Relaxed surfaces of Al3Cu13 (P4/mmm)

Miller indices refer to the conventional cell with roughly a = 3.6 Å, c = 14.5 Å. A slab's termination, or an adsorbate's site, needn't be the most stable one. Unless it was free, the lattice is the bulk crystal's, which may come from another functional.

A (114) slab (15 Al and 65 Cu atoms), relaxed in r2SCAN:
80
Lattice="5.1523 0 0 0 17.6794 0 0 0 22.5733" pbc="T T F"
Al 0 8.717 6.965
Al 2.576 13.16 6.988
Al 0 17.599 7.034
Cu 0 4.303 7.148
Cu 2.576 4.31 7.132
Cu 1.284 6.509 7.113
Cu 3.869 6.509 7.113
Cu 2.576 8.725 7.098
Cu 1.293 10.937 7.116
Cu 3.86 10.937 7.116
Cu 0 13.163 7.126
Cu 1.284 15.373 7.142
Cu 3.869 15.373 7.142
Cu 2.576 17.595 7.143
Cu 1.288 2.118 7.173
Cu 3.865 2.118 7.173
Cu 1.281 0.635 9.233
Cu 3.871 0.635 9.233
Cu 0 2.814 9.209
Cu 2.576 2.813 9.198
Cu 1.289 5.004 9.164
Cu 3.863 5.004 9.164
Cu 0 7.243 9.196
Al 2.576 7.226 9.162
Cu 1.285 9.444 9.19
Cu 3.867 9.444 9.19
Al 0 11.667 9.18
Cu 2.576 11.674 9.203
Cu 1.292 13.89 9.222
Cu 3.86 13.89 9.222
Cu 0 16.111 9.228
Al 2.576 16.118 9.215
Al 0 5.714 11.249
Cu 0 1.332 11.287
Cu 2.576 1.332 11.287
Cu 1.291 3.509 11.253
Cu 3.861 3.509 11.253
Cu 2.576 5.725 11.253
Cu 1.288 7.949 11.278
Cu 3.865 7.949 11.278
Cu 0 10.172 11.287
Al 2.576 10.172 11.287
Cu 1.288 12.395 11.295
Cu 3.865 12.395 11.295
Al 0 14.63 11.324
Cu 2.576 14.618 11.32
Cu 1.291 16.834 11.32
Cu 3.861 16.834 11.32
Cu 1.281 2.029 13.341
Cu 3.871 2.029 13.341
Cu 0 4.232 13.345
Al 2.576 4.226 13.359
Cu 1.292 6.454 13.352
Cu 3.86 6.454 13.352
Al 0 8.677 13.394
Cu 2.576 8.67 13.37
Cu 1.285 10.899 13.384
Cu 3.867 10.899 13.384
Cu 0 13.101 13.378
Al 2.576 13.117 13.411
Cu 1.289 15.339 13.409
Cu 3.863 15.339 13.409
Cu 0 17.529 13.365
Cu 2.576 17.531 13.375
Cu 1.288 0.545 15.401
Cu 3.865 0.545 15.401
Cu 2.576 2.748 15.43
Cu 1.284 4.971 15.431
Cu 3.869 4.971 15.431
Cu 0 7.181 15.447
Cu 0 16.04 15.425
Cu 2.576 16.034 15.441
Al 0 2.744 15.539
Cu 1.293 9.406 15.457
Cu 3.86 9.406 15.457
Cu 2.576 11.618 15.476
Cu 1.284 13.834 15.46
Cu 3.869 13.834 15.46
Al 2.576 7.183 15.585
Al 0 11.627 15.608

A (113) slab (15 Al and 65 Cu atoms), relaxed in r2SCAN with the first 30 atoms held:
80
Lattice="5.1523 0 0 2.5762 16.3127 0 0 0 25.1767" pbc="T T F"
Al 2.576 11.431 10.473
Cu 5.152 11.431 10.473
Cu 3.864 9.219 10.746
Cu 6.44 9.219 10.746
Cu 2.576 7.016 11.023
Al 5.152 7.002 11.016
Cu 1.288 4.813 11.301
Cu 3.864 4.813 11.301
Cu 2.576 2.664 11.607
Cu 5.152 2.664 11.607
Cu 1.288 0.516 11.914
Cu 3.864 0.516 11.914
Al 2.576 14.639 12.199
Cu 5.152 14.625 12.192
Cu 3.864 12.422 12.469
Cu 6.44 12.422 12.469
Cu 2.576 10.21 12.742
Al 5.152 10.21 12.742
Cu 1.288 7.998 13.014
Cu 3.864 7.998 13.014
Al 2.576 5.781 13.284
Cu 5.152 5.795 13.292
Cu 1.288 3.592 13.569
Cu 3.864 3.592 13.569
Cu 2.576 1.444 13.876
Cu 5.152 1.444 13.876
Cu 3.864 15.608 14.183
Cu 6.44 15.608 14.183
Cu 2.576 13.405 14.46
Al 5.152 13.418 14.468
Cu 2.576 4.982 7.218
Cu 5.152 4.982 7.229
Cu 1.289 2.863 7.442
Cu 3.863 2.863 7.442
Al 5.152 0.688 7.58
Cu 2.576 0.698 7.68
Cu 3.86 14.822 7.965
Cu 6.444 14.822 7.965
Al 5.152 12.618 8.103
Cu 2.576 12.635 8.236
Cu 3.865 10.442 8.504
Cu 6.439 10.442 8.504
Al 2.576 8.239 8.622
Cu 5.152 8.265 8.751
Cu 1.295 6.095 9.01
Cu 3.858 6.095 9.01
Cu 2.576 3.869 9.377
Cu 5.152 3.878 9.379
Cu 1.28 1.705 9.665
Cu 3.872 1.705 9.665
Cu 2.576 15.828 9.94
Al 5.152 15.842 9.92
Cu 3.87 13.631 10.217
Cu 6.435 13.631 10.217
Cu 3.861 11.203 14.719
Cu 6.444 11.203 14.719
Al 2.576 9 15.02
Cu 5.152 8.989 14.992
Cu 1.285 6.789 15.265
Cu 3.868 6.789 15.265
Cu 2.576 4.577 15.548
Al 5.152 4.574 15.563
Cu 1.295 2.383 15.794
Cu 3.858 2.383 15.794
Cu 2.576 0.167 16.176
Cu 5.152 0.182 16.17
Cu 3.859 14.358 16.457
Cu 6.445 14.358 16.457
Cu 5.152 12.175 16.702
Al 2.576 12.194 16.833
Cu 3.87 9.994 16.971
Cu 6.434 9.994 16.971
Cu 2.576 7.797 17.245
Al 5.152 7.817 17.372
Cu 1.293 5.612 17.511
Cu 3.86 5.612 17.511
Cu 5.152 3.436 17.808
Al 2.576 3.444 17.91
Cu 1.292 1.292 17.961
Cu 3.861 1.292 17.961

A (001) slab (3 Al and 13 Cu atoms), relaxed in r2SCAN with the first 8 atoms held:
16
Lattice="3.6432 0 0 0 3.6432 0 0 0 26.697" pbc="T T F"
Cu 0 0 10.625
Cu 1.822 1.822 10.625
Cu 1.822 0 12.372
Cu 0 1.822 12.372
Al 0 0 14.165
Cu 1.822 1.822 14.181
Cu 1.822 0 15.989
Cu 0 1.822 15.989
Al 0 0 7.091
Cu 1.822 1.822 7.132
Cu 1.822 0 8.887
Cu 0 1.822 8.887
Al 0 0 17.82
Cu 1.822 1.822 17.768
Cu 1.822 0 19.526
Cu 0 1.822 19.526
